Relaxed surfaces of CuHO4Al2 (R-3m)

Miller indices refer to the conventional cell with roughly a = 2.8 Å, c = 30.0 Å. A slab's termination, or an adsorbate's site, needn't be the most stable one. Unless it was free, the lattice is the bulk crystal's, which may come from another functional.

A (10-14) slab (10 Al, 5 Cu, 5 H and 20 O atoms), relaxed in r2SCAN+U:
40
Lattice="2.847 0 0 0 10.526 0 0 0 24.6778" pbc="T T F"
O 0 1.77 7.062
O 0 6.512 7.235
H 0 5.51 7.403
Cu 0 0.016 7.622
Al 1.424 2.766 7.626
Al 1.424 7.496 7.862
O 0 4.02 7.968
O 0 8.734 8.138
O 1.424 2.519 9.48
O 1.424 7.213 9.651
Al 0 3.685 9.831
Cu 1.424 0.751 10.026
H 1.424 5.871 10.046
Al 0 8.354 10.112
O 1.424 4.867 10.344
O 1.424 9.513 10.586
O 0 3.324 11.735
O 0 7.956 11.989
Al 1.424 4.466 12.232
Cu 0 1.54 12.339
H 0 6.803 12.339
Al 1.424 9.14 12.446
O 0 5.65 12.689
O 0 10.282 12.943
O 1.424 4.093 14.092
O 1.424 8.739 14.334
Al 0 5.252 14.566
H 1.424 7.736 14.632
Cu 1.424 2.329 14.652
Al 0 9.921 14.847
O 1.424 6.393 15.027
O 1.424 0.561 15.198
O 0 4.872 16.54
O 0 9.586 16.71
Al 1.424 6.11 16.816
Al 1.424 0.314 17.051
Cu 0 3.064 17.056
H 0 8.096 17.275
O 0 7.094 17.443
O 0 1.311 17.615

A (0001) slab (8 Al, 4 Cu, 4 H and 16 O atoms), relaxed in r2SCAN+U:
32
Lattice="2.847 0 0 0 4.9312 0 0 0 34.139" pbc="T T F"
H 0 4.75 7.247
O 0 4.892 8.195
O 1.424 2.487 8.265
Al 0 1.692 9.126
Al 1.424 4.031 9.259
O 1.424 0.774 10.098
O 0 3.292 10.208
Cu 1.424 0.792 11.982
Cu 0 3.285 12.067
O 1.424 0.798 13.864
O 0 3.288 13.928
Al 0 0.016 14.832
Al 1.424 2.425 14.88
O 0 1.617 15.804
O 1.424 4.109 15.834
H 1.424 4.134 16.878
H 0 1.619 17.261
O 0 1.645 18.305
O 1.424 4.136 18.335
Al 1.424 0.805 19.307
Al 0 3.329 19.259
O 1.424 2.465 20.211
O 0 0.024 20.275
Cu 1.424 2.468 22.072
Cu 0 0.029 22.157
O 1.424 2.461 23.931
O 0 0.048 24.041
Al 0 1.722 24.88
Al 1.424 4.062 25.013
O 1.424 0.861 25.944
O 0 3.266 25.874
H 1.424 1.003 26.892

A (10-17) slab (20 Al, 10 Cu, 10 H and 40 O atoms), relaxed in r2SCAN+U:
80
Lattice="5.6941 0 0 -1.4235 11.5364 0 0 0 24.8257" pbc="T T F"
O 2.847 9.412 7.144
H 1.424 1.278 7.183
O 0 9.573 7.177
Al 1.488 10.54 7.55
Al 4.205 10.54 7.55
O 4.27 0.273 7.592
O 1.423 0.411 7.598
Cu 0 7.942 8.095
Cu 2.847 7.855 8.088
O 0.002 3.889 8.496
O 2.845 3.888 8.49
H -0.001 2.954 8.895
H 2.849 2.953 8.885
Al 1.422 4.969 8.942
Al 4.272 4.967 8.938
O 2.847 6.227 8.976
O 0 6.251 8.95
O 1.397 10.709 9.376
O 4.297 10.709 9.376
Al 4.27 0.481 9.467
Al 1.424 0.441 9.587
O 2.839 1.649 9.779
O 0.008 1.651 9.779
Cu 1.409 9.105 10.314
Cu 4.285 9.105 10.314
O 1.42 5.041 10.746
O 4.274 5.04 10.744
Al 0 6.264 10.951
Al 2.847 6.26 10.959
O 1.422 7.48 11.231
O 4.272 7.48 11.23
H 1.421 3.759 11.448
H 4.273 3.763 11.448
O 1.423 0.387 11.494
O 4.271 0.389 11.46
Al -0.007 1.582 11.658
Al 2.854 1.582 11.658
O 1.423 2.855 11.943
O 4.271 2.858 11.943
Cu 0 10.305 12.434
Cu 2.847 10.309 12.392
O 0 6.219 12.882
O 2.848 6.222 12.883
Al 1.416 7.495 13.168
Al 4.278 7.495 13.167
O 2.847 8.69 13.332
H -0.003 5.314 13.378
H 2.85 5.318 13.378
O 0 8.689 13.366
O -0.001 1.597 13.596
O 2.848 1.597 13.595
Al 1.423 2.817 13.866
Al 4.271 2.813 13.874
O -0.004 4.037 14.082
O 2.851 4.036 14.08
Cu 1.438 11.508 14.511
Cu 4.257 11.508 14.512
O 1.432 7.428 15.046
O 4.262 7.427 15.046
Al 2.847 8.636 15.239
Al 0 8.596 15.359
O 1.45 9.905 15.449
O 4.244 9.904 15.449
O 1.423 2.85 15.85
O 4.271 2.826 15.875
Al -0.002 4.11 15.888
Al 2.849 4.108 15.883
H 1.421 6.124 15.941
H 4.272 6.123 15.931
O 1.426 5.19 16.336
O 4.268 5.188 16.33
Cu 4.271 1.135 16.73
Cu 1.424 1.223 16.738
O 2.847 8.667 17.228
O 0 8.804 17.234
Al 1.359 10.073 17.276
Al 4.336 10.073 17.276
H 2.847 7.799 17.643
O 2.847 11.04 17.648
O 0 11.202 17.682
